Relaxed point defects in CuBS2 (I-42d)

Each is one defect in a periodic cell, named by the atoms that it adds and removes. Nearby atoms may have rearranged, and its site needn't be the most stable one. Unless it was free, the lattice is the bulk crystal's, which may come from another functional.

One S vacancy (B16Cu16S31, charge +2), loosely relaxed in r2SCAN:
63
Lattice="-9.976 0 0 0 -9.976 0 -4.988 -4.988 9.0416" pbc="T T T"
Cu -5.01 -9.908 0.008
Cu -0.041 -4.918 0.021
B -7.484 -2.508 0.03
B -2.533 -2.5 0
S -3.465 -8.727 1.13
S -6.507 -6.277 1.132
S -1.554 -6.188 1.095
S -8.461 -3.739 1.133
S -3.511 -3.741 1.128
S -6.514 -1.2 1.133
S -1.555 -1.289 1.159
B -7.484 -4.98 2.236
Cu -10.033 -2.574 2.235
B -2.503 -9.986 2.265
Cu -5.023 -7.564 2.254
B -2.533 -4.99 2.259
Cu -4.973 -2.463 2.281
Cu -10.198 -7.329 2.424
B -7.238 -10.469 2.678
S -8.849 -10.972 3.328
S -3.729 -10.948 3.418
S -11.194 -9.007 3.355
S -8.709 -6.001 3.363
S -3.774 -5.996 3.375
S -11.242 -4.039 3.402
S -6.237 -4.017 3.369
S -6.242 -9.093 3.456
Cu -7.471 -12.358 4.387
Cu -12.437 -7.467 4.481
Cu -7.463 -7.501 4.497
B -9.957 -5.008 4.512
B -4.991 -5.003 4.514
Cu -12.459 -2.499 4.506
B -4.922 -9.97 4.587
B -9.993 -9.947 4.573
S -10.952 -11.223 5.637
S -5.969 -6.242 5.643
S -8.931 -3.735 5.603
S -3.999 -3.748 5.642
S -5.953 -11.221 5.664
S -8.991 -8.718 5.659
S -3.952 -8.709 5.686
S -10.953 -6.223 5.661
B -9.915 -12.471 6.714
B -4.993 -12.499 6.732
Cu -12.474 -10.033 6.844
Cu -7.48 -9.973 6.774
B -9.977 -7.472 6.791
B -4.971 -7.461 6.793
Cu -12.457 -4.975 6.797
Cu -7.461 -4.982 6.811
S -11.233 -13.373 7.855
S -6.207 -13.431 7.943
S -8.718 -11.496 7.88
S -11.229 -8.459 7.937
S -6.253 -8.441 7.898
S -13.697 -6.469 7.944
S -8.755 -6.479 7.92
S -13.802 -11.454 7.95
B -12.237 -12.02 8.653
Cu -5.222 -5.138 8.867
B -7.493 -12.461 9.037
Cu -9.956 -10.008 9.027

One S vacancy (B16Cu16S31, charge -2), loosely relaxed in r2SCAN:
63
Lattice="-9.976 0 0 0 -9.976 0 -4.988 -4.988 9.0416" pbc="T T T"
Cu -5.102 -9.929 0.038
Cu -5.035 -5.011 0.034
Cu -0.082 -4.991 0.034
B -2.53 -2.469 0.039
B -2.505 -7.465 0.057
B -7.498 -2.46 0.073
S -3.51 -8.727 1.145
S -6.621 -6.246 1.128
S -8.506 -3.728 1.148
S -1.533 -1.206 1.095
S -1.532 -6.26 1.207
S -3.509 -3.734 1.15
S -6.567 -1.229 1.214
Cu -8.187 -8.452 1.481
Cu -5.098 -7.517 2.242
B -2.483 -9.978 2.279
B -7.535 -4.998 2.278
B -2.525 -5.007 2.259
Cu -10.047 -2.469 2.251
Cu -5.021 -2.481 2.277
B -7.603 -10.031 2.466
S -11.152 -8.985 3.285
S -8.807 -6.007 3.333
S -3.749 -10.948 3.42
S -3.798 -5.991 3.392
S -11.264 -4.008 3.4
S -6.273 -4.01 3.398
S -8.775 -11.07 3.532
S -6.258 -9.068 3.473
Cu -2.452 -7.525 4.445
B -10.031 -10.002 4.505
Cu -7.542 -7.478 4.475
B -10.001 -5.024 4.503
B -5.026 -4.99 4.525
Cu -2.509 -2.497 4.521
B -4.975 -9.946 4.569
Cu -7.496 -2.579 4.601
S -6.02 -11.199 5.647
S -11.006 -6.245 5.649
S -10.997 -11.211 5.667
S -9.045 -8.718 5.659
S -4.008 -8.656 5.661
S -6.012 -6.216 5.67
S -9.047 -3.789 5.694
S -4.056 -3.715 5.65
Cu -12.449 -9.877 6.747
B -10.019 -12.47 6.795
B -5.052 -12.397 6.772
Cu -7.53 -9.957 6.795
B -10.01 -7.472 6.803
B -5.019 -7.439 6.82
Cu -12.514 -4.974 6.803
Cu -7.486 -4.961 6.827
S -13.784 -11.347 7.783
S -11.307 -13.382 7.909
S -8.75 -11.49 7.924
S -6.283 -8.448 7.929
S -8.785 -6.476 7.944
S -6.221 -13.431 7.966
S -11.25 -8.44 7.961
S -13.761 -6.462 7.985
Cu -14.286 -14.377 8.785
B -12.735 -12.452 8.881

One S vacancy (B16Cu16S31, charge +1, atomic moments summing to 0.5 μB), loosely relaxed in r2SCAN:
63
Lattice="-9.976 0 0 0 -9.976 0 -4.988 -4.988 9.0416" pbc="T T T"
B -2.506 -7.465 0.001
Cu -4.993 -4.996 0.005
B -7.49 -2.513 0.016
S -3.465 -8.725 1.137
S -6.522 -6.26 1.121
S -1.534 -6.185 1.091
S -8.464 -3.749 1.12
S -3.494 -3.735 1.118
S -6.518 -1.209 1.126
S -1.534 -1.275 1.155
Cu -5.026 -7.515 2.233
B -7.475 -5.001 2.23
Cu -10.014 -2.563 2.23
B -2.499 -9.986 2.265
B -2.517 -4.982 2.252
Cu -4.972 -2.472 2.262
Cu -10.193 -7.337 2.417
B -7.264 -10.416 2.627
S -11.173 -9.022 3.349
S -8.812 -11.011 3.37
S -3.735 -10.952 3.414
S -6.248 -9.072 3.417
S -8.721 -5.999 3.366
S -3.761 -5.98 3.375
S -11.234 -4.029 3.397
S -6.236 -4.015 3.366
Cu -7.475 -12.441 4.472
Cu -12.408 -7.47 4.463
Cu -7.461 -7.497 4.491
B -9.96 -5.006 4.517
B -4.984 -4.985 4.517
Cu -12.457 -2.498 4.512
B -9.974 -9.97 4.571
B -4.943 -9.963 4.565
S -3.98 -8.67 5.637
S -5.977 -6.225 5.64
S -8.965 -3.742 5.64
S -10.95 -11.222 5.651
S -5.954 -11.215 5.655
S -8.985 -8.718 5.658
S -10.95 -6.223 5.659
S -4.001 -3.736 5.652
Cu -12.456 -9.931 6.735
B -9.962 -12.48 6.773
B -4.968 -12.454 6.771
Cu -7.481 -9.98 6.774
B -9.974 -7.472 6.793
B -4.981 -7.452 6.779
Cu -12.455 -4.969 6.793
Cu -7.455 -4.97 6.815
S -11.261 -13.394 7.914
S -6.204 -13.415 7.948
S -8.734 -11.488 7.901
S -13.722 -11.423 7.864
S -11.227 -8.462 7.925
S -6.243 -8.444 7.896
S -13.702 -6.464 7.931
S -8.743 -6.482 7.921
B -12.427 -12.298 8.884
Cu -5.198 -5.113 8.87
Cu -9.993 -14.908 9.031
Cu -4.997 -9.948 9.006
B -7.499 -7.486 9.039

One S vacancy (B16Cu16S31, charge -1, atomic moments summing to 0.7 μB), loosely relaxed in r2SCAN:
63
Lattice="-9.976 0 0 0 -9.976 0 -4.988 -4.988 9.0416" pbc="T T T"
Cu -5.058 -9.954 0.02
Cu -5.018 -5.007 0.01
Cu -0.076 -4.994 0.019
B -7.513 -2.465 0.041
B -2.529 -2.469 0.028
B -2.497 -7.476 0.056
S -3.506 -8.731 1.144
S -6.594 -6.246 1.122
S -8.501 -3.73 1.133
S -3.515 -3.728 1.139
S -1.53 -1.207 1.09
S -1.535 -6.256 1.195
S -6.573 -1.212 1.176
Cu -8.381 -8.254 1.76
Cu -5.066 -7.498 2.244
B -2.532 -5.003 2.247
Cu -10.053 -2.485 2.239
B -2.481 -9.976 2.267
B -7.523 -4.989 2.262
Cu -5.021 -2.46 2.267
B -7.576 -10.045 2.397
S -11.151 -8.981 3.289
S -8.798 -6.017 3.3
S -3.747 -10.947 3.418
S -6.255 -9.059 3.422
S -3.794 -5.982 3.389
S -11.265 -4.016 3.391
S -6.272 -4.001 3.385
S -8.779 -11.049 3.479
Cu -7.543 -7.5 4.415
Cu -2.469 -7.528 4.447
B -10.026 -9.992 4.507
B -10.019 -5.033 4.5
B -5.027 -4.986 4.516
Cu -2.509 -2.503 4.52
B -4.986 -9.968 4.56
Cu -7.512 -2.562 4.589
S -11.014 -6.248 5.643
S -6.025 -6.22 5.647
S -4.054 -3.721 5.646
S -10.998 -11.214 5.666
S -6.011 -11.211 5.661
S -9.038 -8.721 5.654
S -4.025 -8.664 5.659
S -9.05 -3.789 5.683
B -10.032 -12.474 6.803
B -5.034 -12.428 6.788
Cu -7.534 -9.965 6.794
Cu -12.479 -9.902 6.75
B -10.011 -7.472 6.792
B -5.037 -7.434 6.811
Cu -12.524 -4.975 6.807
Cu -7.476 -4.95 6.821
S -13.762 -11.395 7.835
S -11.313 -13.422 7.942
S -8.749 -11.509 7.918
S -11.256 -8.443 7.945
S -6.282 -8.449 7.923
S -8.776 -6.483 7.924
S -6.192 -13.455 7.994
S -13.77 -6.446 7.989
Cu -14.212 -14.35 8.946
B -12.684 -12.47 8.977

One Cu vacancy (B16Cu15S32, charge -1), loosely relaxed in r2SCAN:
63
Lattice="-9.976 0 0 0 -9.976 0 -4.988 -4.988 9.0416" pbc="T T T"
B -7.485 -7.493 0.016
Cu -9.972 -4.987 0.002
B -2.482 -2.483 0.021
S -8.466 -8.759 1.061
S -3.482 -8.722 1.124
S -6.492 -6.227 1.133
S -1.516 -6.228 1.138
S -8.455 -3.739 1.133
S -3.482 -3.743 1.125
S -6.49 -1.243 1.12
S -1.494 -1.203 1.058
B -7.488 -9.953 2.22
B -2.483 -10.003 2.217
Cu -9.95 -7.515 2.213
Cu -10.009 -2.467 2.211
Cu -4.986 -7.481 2.254
B -7.477 -4.991 2.261
B -2.496 -4.984 2.261
Cu -4.997 -2.499 2.252
S -8.736 -10.955 3.367
S -3.746 -10.957 3.381
S -11.229 -8.998 3.364
S -6.236 -8.993 3.381
S -8.742 -5.978 3.38
S -3.747 -5.961 3.402
S -11.221 -3.997 3.382
S -6.234 -4.013 3.397
Cu -7.482 -12.455 4.497
B -9.978 -9.976 4.494
B -4.988 -9.976 4.521
Cu -7.47 -7.471 4.505
Cu -2.489 -7.485 4.505
B -9.975 -4.987 4.519
B -4.989 -4.989 4.548
Cu -2.504 -2.493 4.514
S -10.947 -11.225 5.634
S -5.973 -11.225 5.649
S -9.001 -8.719 5.634
S -4.01 -8.718 5.657
S -10.967 -6.225 5.651
S -5.969 -6.236 5.671
S -8.982 -3.738 5.654
S -4.007 -3.737 5.674
B -9.97 -12.47 6.781
B -5.015 -12.483 6.82
Cu -12.476 -9.989 6.757
Cu -7.496 -9.978 6.759
B -9.984 -7.485 6.777
B -4.97 -7.475 6.825
Cu -12.508 -5.027 6.813
Cu -7.463 -4.964 6.816
S -11.229 -13.451 7.9
S -13.716 -11.486 7.909
S -8.729 -11.489 7.906
S -11.233 -8.474 7.9
S -6.25 -8.482 7.916
S -8.735 -6.516 7.901
S -6.202 -13.471 7.978
S -13.759 -6.489 7.975
B -7.464 -12.481 9.023
Cu -9.973 -9.971 9.025
B -12.482 -7.473 9.017
Cu -9.968 -4.981 9.012

One B vacancy (B15Cu16S32, charge -3), loosely relaxed in r2SCAN:
63
Lattice="-9.976 0 0 0 -9.976 0 -4.988 -4.988 9.0416" pbc="T T T"
Cu -9.974 -9.974 0.025
B -7.497 -7.521 0.01
B -2.473 -2.461 0.01
S -8.438 -8.745 1.148
S -3.536 -8.7 1.087
S -6.497 -6.232 1.122
S -1.517 -6.227 1.122
S -8.459 -3.745 1.126
S -3.467 -3.737 1.123
S -6.44 -1.279 1.083
S -1.536 -1.223 1.151
B -7.442 -10.096 2.265
B -2.538 -9.867 2.265
Cu -10.029 -7.56 2.274
Cu -4.997 -7.469 2.277
B -7.493 -5.003 2.256
B -2.478 -4.982 2.258
Cu -4.986 -2.514 2.269
Cu -9.943 -2.423 2.28
S -8.648 -10.924 3.347
S -3.769 -10.957 3.398
S -11.306 -9.036 3.351
S -6.216 -9.009 3.389
S -8.742 -5.994 3.369
S -3.737 -5.964 3.402
S -11.217 -3.993 3.369
S -6.247 -4.021 3.395
B -4.99 -9.98 4.531
Cu -2.47 -7.498 4.476
B -9.971 -4.991 4.512
B -4.989 -4.992 4.521
Cu -7.497 -2.473 4.474
Cu -12.451 -12.454 4.553
Cu -7.501 -7.502 4.551
S -10.944 -6.213 5.646
S -5.959 -6.246 5.64
S -9.003 -3.754 5.648
S -4.021 -3.729 5.648
S -10.925 -11.31 5.688
S -5.991 -11.213 5.672
S -3.99 -8.733 5.671
S -9.032 -8.636 5.693
Cu -12.406 -10.014 6.746
B -10.095 -12.514 6.779
B -5 -12.459 6.789
Cu -7.569 -9.944 6.75
B -4.978 -7.498 6.789
B -9.859 -7.439 6.784
Cu -12.495 -5.004 6.75
Cu -7.473 -4.988 6.752
S -6.247 -13.455 7.922
S -13.723 -11.499 7.915
S -8.755 -11.517 7.894
S -6.243 -8.462 7.918
S -11.211 -8.438 7.895
S -13.72 -6.51 7.92
S -11.264 -13.519 7.955
S -8.697 -6.442 7.958
B -7.518 -12.457 9.034
Cu -9.968 -9.965 9.004
Cu -4.985 -9.972 9.028
B -12.436 -7.505 9.04
Cu -9.977 -4.987 9.036

One B vacancy (B15Cu16S32, charge -2, atomic moments summing to 0.8 μB), loosely relaxed in r2SCAN:
63
Lattice="-9.976 0 0 0 -9.976 0 -4.988 -4.988 9.0416" pbc="T T T"
Cu -9.976 -9.973 0.019
B -7.498 -7.513 0.018
B -2.48 -2.469 0.001
Cu -4.99 -0.01 0.011
S -3.534 -8.703 1.087
S -6.498 -6.226 1.126
S -1.513 -6.223 1.13
S -8.462 -3.747 1.125
S -3.47 -3.736 1.118
S -6.46 -1.279 1.092
S -1.544 -1.226 1.139
S -8.452 -8.737 1.153
Cu -9.941 -2.442 2.248
B -7.457 -10.063 2.269
B -2.538 -9.876 2.261
Cu -10.038 -7.551 2.291
Cu -4.995 -7.47 2.275
B -7.493 -5.001 2.263
B -2.485 -4.974 2.259
Cu -4.989 -2.513 2.258
S -8.657 -10.961 3.333
S -11.287 -9.055 3.344
S -3.769 -10.96 3.392
S -6.222 -9.006 3.39
S -8.744 -5.988 3.379
S -3.741 -5.962 3.4
S -11.218 -3.985 3.369
S -6.247 -4.015 3.396
Cu -12.427 -7.509 4.446
Cu -7.485 -12.445 4.482
B -4.987 -9.981 4.527
B -9.975 -4.984 4.517
B -4.989 -4.987 4.526
Cu -12.432 -12.447 4.557
Cu -7.502 -7.499 4.556
S -10.946 -6.216 5.642
S -5.961 -6.242 5.639
S -4.011 -3.725 5.646
S -10.924 -11.307 5.703
S -5.986 -11.209 5.675
S -3.985 -8.724 5.656
S -9.014 -8.647 5.7
S -9.005 -3.748 5.653
Cu -12.415 -10.024 6.749
B -10.088 -12.515 6.794
B -4.999 -12.461 6.787
Cu -7.555 -9.95 6.762
B -4.974 -7.487 6.785
B -9.873 -7.441 6.777
Cu -12.489 -5.003 6.75
Cu -7.475 -4.991 6.757
S -6.245 -13.453 7.919
S -13.72 -11.496 7.911
S -8.751 -11.524 7.9
S -6.236 -8.464 7.91
S -11.211 -8.441 7.893
S -13.719 -6.502 7.918
S -11.268 -13.52 7.967
S -8.709 -6.443 7.954
B -7.512 -12.457 9.039
Cu -9.968 -9.967 9.002
Cu -4.981 -9.977 9.027
B -12.448 -7.502 9.036

One interstitial S atom (B16Cu16S33, charge -2), loosely relaxed in r2SCAN:
65
Lattice="-9.976 0 0 0 -9.976 0 -4.988 -4.988 9.0416" pbc="T T T"
Cu -4.966 -4.978 0.099
B -2.843 -2.607 0.43
S -1.994 -4.319 0.564
S -8.465 -8.787 1.085
S -3.495 -8.84 1.105
S -1.319 -6.744 1.066
S -6.543 -6.249 1.134
S -8.463 -3.704 1.105
S -6.536 -1.188 1.124
S -1.61 -1.309 1.192
S -4.12 -3.348 1.586
B -7.485 -9.941 2.248
Cu -4.932 -7.461 2.192
B -7.541 -5.007 2.245
B -2.498 -9.997 2.283
B -2.756 -4.498 2.264
Cu -9.957 -2.472 2.277
Cu -9.826 -7.647 2.358
Cu -5.516 -2.195 2.758
S -3.676 -5.875 3.245
S -8.716 -10.952 3.399
S -11.174 -9.057 3.396
S -6.223 -8.948 3.386
S -8.817 -5.962 3.362
S -3.734 -10.917 3.469
S -6.39 -4.1 3.495
S -11.239 -3.868 3.492
Cu -12.324 -7.343 4.308
B -4.939 -4.992 4.418
B -4.919 -9.902 4.534
Cu -7.524 -7.427 4.505
B -10.003 -4.946 4.538
Cu -12.444 -12.352 4.637
Cu -7.483 -12.4 4.552
B -9.957 -9.995 4.552
S -3.773 -8.676 5.451
S -5.804 -6.266 5.488
S -3.972 -3.747 5.593
S -10.883 -11.204 5.733
S -5.907 -11.223 5.654
S -8.977 -8.736 5.663
S -10.932 -6.232 5.652
S -8.964 -3.766 5.698
B -4.745 -7.478 6.533
Cu -7.461 -5.247 6.67
Cu -12.422 -4.949 6.747
B -4.983 -12.562 6.756
Cu -12.517 -10.007 6.781
Cu -7.464 -10.028 6.76
B -9.965 -7.523 6.812
B -9.913 -12.477 6.855
S -5.988 -8.379 7.425
S -6.243 -13.654 7.747
S -13.628 -6.474 7.847
S -11.197 -13.473 7.93
S -13.722 -11.566 7.886
S -11.226 -8.499 7.923
S -8.703 -6.621 7.946
S -8.676 -11.547 7.978
Cu -14.777 -9.785 8.75
B -7.346 -12.694 9.026
B -12.483 -12.51 9.034
B -12.454 -7.465 9.023
Cu -9.964 -5.072 9.008
Cu -5.04 -5.121 9.001

One interstitial S atom (B16Cu16S33, charge -1, atomic moments summing to 0.8 μB), loosely relaxed in r2SCAN:
65
Lattice="-9.976 0 0 0 -9.976 0 -4.988 -4.988 9.0416" pbc="T T T"
Cu -4.962 -4.982 0.096
B -2.887 -2.53 0.453
S -2.151 -4.291 0.558
S -1.287 -6.668 1.034
S -8.453 -8.782 1.062
S -3.445 -8.788 1.091
S -6.532 -6.25 1.134
S -8.487 -3.749 1.1
S -6.526 -1.205 1.117
S -1.599 -1.291 1.181
S -4.131 -3.319 1.631
B -7.472 -9.939 2.23
Cu -4.921 -7.46 2.181
B -7.545 -5.024 2.249
B -2.469 -9.968 2.275
Cu -9.831 -7.641 2.32
B -2.753 -4.473 2.339
Cu -9.948 -2.467 2.254
Cu -5.543 -2.181 2.821
S -3.68 -5.876 3.269
S -8.713 -10.936 3.378
S -11.164 -9.03 3.391
S -6.211 -8.947 3.367
S -8.811 -5.98 3.369
S -3.708 -10.891 3.453
S -6.391 -4.122 3.508
S -11.228 -3.865 3.479
Cu -12.341 -7.352 4.334
Cu -7.51 -12.405 4.538
B -9.942 -9.983 4.541
B -4.91 -9.895 4.518
Cu -7.507 -7.443 4.5
B -10.001 -4.966 4.539
B -4.948 -5.017 4.452
Cu -12.448 -12.349 4.628
S -3.776 -8.684 5.469
S -5.817 -6.298 5.531
S -5.892 -11.23 5.608
S -3.962 -3.757 5.595
S -10.871 -11.207 5.708
S -8.966 -8.729 5.658
S -10.935 -6.237 5.657
S -8.96 -3.776 5.688
B -4.744 -7.517 6.578
B -4.96 -12.545 6.73
Cu -7.441 -10.029 6.703
Cu -7.458 -5.234 6.682
B -9.909 -12.482 6.828
Cu -12.467 -9.999 6.754
B -9.965 -7.522 6.812
Cu -12.423 -4.964 6.765
S -5.968 -8.454 7.495
S -6.225 -13.624 7.729
S -11.187 -13.466 7.922
S -13.691 -11.541 7.856
S -8.662 -11.539 7.943
S -11.213 -8.505 7.931
S -13.631 -6.499 7.858
S -8.708 -6.609 7.953
Cu -5.058 -10.012 8.931
B -7.33 -12.648 8.965
B -12.463 -12.497 9.021
B -12.465 -7.496 9.026
Cu -5.027 -5.102 8.977
Cu -9.952 -5.041 9.014

One interstitial Cu atom (B16Cu17S32, charge +1), loosely relaxed in r2SCAN:
65
Lattice="-9.976 0 0 0 -9.976 0 -4.988 -4.988 9.0416" pbc="T T T"
S -8.453 -8.705 1.105
S -3.501 -8.712 1.11
S -6.48 -6.252 1.105
S -1.546 -6.235 1.108
S -8.389 -3.795 1.1
S -3.541 -3.718 1.112
S -6.506 -1.218 1.137
S -1.577 -1.149 1.07
Cu -0.753 -3.224 1.158
Cu -9.997 -7.484 2.213
Cu -4.984 -7.476 2.235
B -2.548 -4.997 2.23
B -7.457 -9.913 2.252
B -2.531 -9.943 2.27
B -7.448 -5.06 2.266
Cu -5.031 -2.481 2.275
Cu -9.305 -2.799 2.892
S -3.764 -10.94 3.384
S -8.692 -10.817 3.437
S -11.248 -8.959 3.373
S -6.216 -8.946 3.384
S -8.743 -6.015 3.379
S -3.768 -5.972 3.376
S -11.259 -4.028 3.398
S -6.243 -4.032 3.391
Cu -7.439 -12.445 4.508
Cu -2.51 -12.445 4.488
B -4.991 -9.953 4.513
B -10.006 -9.916 4.529
Cu -7.485 -7.486 4.536
Cu -2.515 -7.461 4.493
B -9.971 -5.027 4.52
B -4.989 -4.993 4.518
S -10.963 -11.208 5.618
S -5.963 -11.201 5.644
S -4.003 -8.711 5.645
S -10.979 -6.235 5.636
S -5.972 -6.231 5.648
S -9.005 -3.732 5.625
S -4.009 -3.732 5.628
S -9.025 -8.692 5.665
Cu -7.498 -4.981 6.747
B -9.992 -12.46 6.759
B -4.996 -12.477 6.757
Cu -12.468 -9.966 6.753
Cu -7.511 -9.984 6.751
B -10.006 -7.459 6.778
B -4.977 -7.471 6.766
Cu -12.495 -4.996 6.753
S -11.238 -13.462 7.875
S -6.251 -13.448 7.891
S -13.693 -11.511 7.857
S -8.747 -11.49 7.883
S -11.242 -8.449 7.901
S -6.279 -8.448 7.874
S -13.732 -6.493 7.917
S -8.779 -6.457 7.876
Cu -14.949 -14.926 9.022
Cu -10 -14.937 9.02
B -12.455 -12.479 9.014
B -7.507 -12.477 9.014
Cu -4.958 -10.098 8.985
Cu -9.995 -9.971 8.994
B -12.453 -7.448 9.025
B -7.567 -7.425 9.013

One interstitial B atom (B17Cu16S32, charge +3), loosely relaxed in r2SCAN:
65
Lattice="-9.976 0 0 0 -9.976 0 -4.988 -4.988 9.0416" pbc="T T T"
B -7.483 -7.484 0.006
B -2.185 -4.728 0.034
Cu -9.868 -4.995 0.07
B -2.563 -2.322 0.056
S -3.496 -8.757 1.146
S -8.465 -8.738 1.111
S -1.614 -6.202 1.094
S -3.44 -3.818 1.14
S -6.504 -1.215 1.1
S -6.515 -6.247 1.159
S -8.43 -3.702 1.156
S -1.498 -1.21 1.159
B -7.489 -9.975 2.258
B -2.498 -9.964 2.281
Cu -9.925 -7.487 2.276
Cu -4.99 -7.49 2.253
B -7.478 -4.988 2.273
Cu -9.978 -2.483 2.26
Cu -5.107 -2.427 2.327
B -2.499 -5.011 2.509
S -3.744 -10.99 3.374
S -8.733 -10.945 3.393
S -11.226 -8.955 3.385
S -6.236 -8.995 3.382
S -8.729 -5.97 3.4
S -3.77 -5.991 3.445
S -11.196 -4.008 3.433
S -6.229 -3.994 3.383
Cu -12.455 -12.453 4.51
Cu -7.46 -12.443 4.506
B -9.947 -9.959 4.523
B -5.019 -9.997 4.477
Cu -7.453 -7.459 4.514
B -4.993 -4.931 4.514
Cu -12.494 -7.49 4.588
B -9.947 -5 4.556
S -10.939 -11.222 5.626
S -5.87 -6.255 5.606
S -8.963 -3.745 5.641
S -4.015 -3.696 5.644
S -5.997 -11.178 5.687
S -3.934 -8.833 5.659
S -8.956 -8.712 5.671
S -10.941 -6.233 5.674
B -4.461 -7.244 6.352
B -10.002 -12.507 6.729
B -5.002 -12.452 6.774
Cu -12.406 -10.03 6.821
B -9.961 -7.482 6.79
Cu -12.489 -4.952 6.753
Cu -7.444 -5.033 6.751
Cu -7.588 -9.99 6.991
S -6.236 -13.489 7.9
S -11.245 -13.445 7.89
S -8.781 -11.576 7.93
S -13.725 -11.488 7.92
S -11.198 -8.468 7.922
S -13.695 -6.508 7.885
S -8.753 -6.445 7.916
S -6.341 -8.454 8.063
Cu -10.012 -14.927 9.022
B -7.527 -12.618 8.996
Cu -10.035 -10.014 9.033
B -12.427 -7.484 9.027
Cu -14.944 -4.991 9.01

One interstitial B atom (B17Cu16S32, charge +2, atomic moments summing to 0.6 μB), loosely relaxed in r2SCAN:
65
Lattice="-9.976 0 0 0 -9.976 0 -4.988 -4.988 9.0416" pbc="T T T"
Cu -5.02 -9.952 0.002
B -7.492 -7.493 0.013
Cu -5.031 -5.023 0.003
Cu -9.906 -4.984 0.063
B -2.532 -2.336 0.052
S -3.49 -8.75 1.147
S -8.475 -8.736 1.127
S -1.6 -6.212 1.103
S -3.437 -3.802 1.147
S -8.44 -3.707 1.148
S -6.507 -1.223 1.123
S -6.514 -6.246 1.153
S -1.497 -1.202 1.173
B -7.495 -9.973 2.27
B -2.495 -9.956 2.291
Cu -9.96 -7.479 2.273
Cu -4.989 -7.485 2.254
B -7.479 -4.988 2.268
Cu -9.975 -2.485 2.267
Cu -5.065 -2.45 2.301
B -2.491 -5.002 2.446
S -3.743 -10.982 3.381
S -8.738 -10.944 3.405
S -11.235 -8.952 3.411
S -6.238 -8.989 3.39
S -8.727 -5.974 3.397
S -3.761 -5.98 3.426
S -11.2 -4.008 3.425
S -6.234 -3.989 3.377
Cu -7.472 -12.451 4.516
Cu -12.45 -12.45 4.515
B -9.959 -9.96 4.541
B -5.015 -9.992 4.483
Cu -7.458 -7.456 4.529
B -9.952 -5.001 4.542
B -4.986 -4.929 4.497
Cu -12.517 -7.473 4.609
S -10.939 -11.235 5.643
S -5.853 -6.247 5.599
S -8.973 -3.759 5.644
S -4.014 -3.693 5.636
S -5.992 -11.181 5.682
S -3.938 -8.835 5.676
S -8.966 -8.713 5.677
S -10.937 -6.232 5.669
B -4.465 -7.24 6.374
Cu -12.491 -4.953 6.746
Cu -7.443 -5.048 6.741
B -10.003 -12.536 6.761
B -5.004 -12.456 6.774
Cu -12.404 -10.035 6.83
B -9.961 -7.48 6.795
Cu -7.559 -10.002 6.926
S -11.263 -13.469 7.906
S -6.238 -13.492 7.892
S -8.793 -11.593 7.91
S -13.734 -11.494 7.928
S -11.198 -8.465 7.926
S -13.674 -6.49 7.891
S -8.748 -6.449 7.925
S -6.301 -8.388 8.051
B -7.536 -12.607 8.984
B -7.173 -9.736 8.993
B -12.429 -7.479 9.032
Cu -14.949 -4.991 9.018

S in place of one Cu atom (B16Cu15S33, charge +1), loosely relaxed in r2SCAN:
64
Lattice="-9.976 0 0 0 -9.976 0 -4.988 -4.988 9.0416" pbc="T T T"
B -2.567 -7.458 0.04
Cu -0.023 -4.986 0.027
B -7.454 -2.577 0.011
B -2.559 -2.537 0.023
S -3.516 -8.733 1.14
S -6.444 -6.174 1.142
S -8.464 -3.752 1.146
S -3.524 -3.78 1.146
S -1.603 -1.295 1.081
S -6.503 -1.246 1.116
S -8.321 -8.541 1.212
S -1.553 -6.226 1.151
B -2.522 -10.028 2.224
Cu -10.041 -2.492 2.19
B -7.431 -10.073 2.349
Cu -10.002 -7.458 2.275
Cu -5.007 -7.484 2.284
B -7.477 -4.972 2.276
B -2.525 -4.994 2.292
Cu -5.006 -2.506 2.261
S -11.227 -9.03 3.34
S -8.767 -10.986 3.355
S -3.754 -10.986 3.39
S -6.235 -9.024 3.415
S -8.729 -5.97 3.397
S -3.759 -5.981 3.432
S -11.235 -4.006 3.387
S -6.247 -4.008 3.415
B -9.984 -9.981 4.504
B -4.979 -10.009 4.522
Cu -7.468 -7.476 4.512
Cu -2.484 -7.529 4.497
B -9.993 -4.993 4.521
B -5 -4.994 4.549
Cu -7.507 -2.483 4.503
Cu -2.506 -2.507 4.518
S -10.956 -11.23 5.63
S -5.987 -11.231 5.644
S -4.029 -8.751 5.635
S -9.004 -8.729 5.623
S -10.967 -6.244 5.635
S -5.983 -6.235 5.69
S -8.997 -3.741 5.651
S -4.02 -3.736 5.673
Cu -12.479 -9.985 6.747
B -9.976 -12.466 6.77
B -4.999 -12.45 6.774
Cu -7.511 -9.982 6.755
B -9.989 -7.497 6.765
B -5.027 -7.541 6.788
Cu -12.468 -4.972 6.787
Cu -7.512 -4.976 6.822
S -13.612 -6.669 7.814
S -11.226 -13.421 7.906
S -6.343 -13.388 7.907
S -13.734 -11.456 7.918
S -8.745 -11.48 7.899
S -11.21 -8.511 7.902
S -6.276 -8.5 7.924
S -8.765 -6.531 7.902
S -14.435 -14.555 8.973
B -12.381 -12.338 9.001
Cu -9.95 -9.967 9.019
Cu -9.983 -4.982 9.006
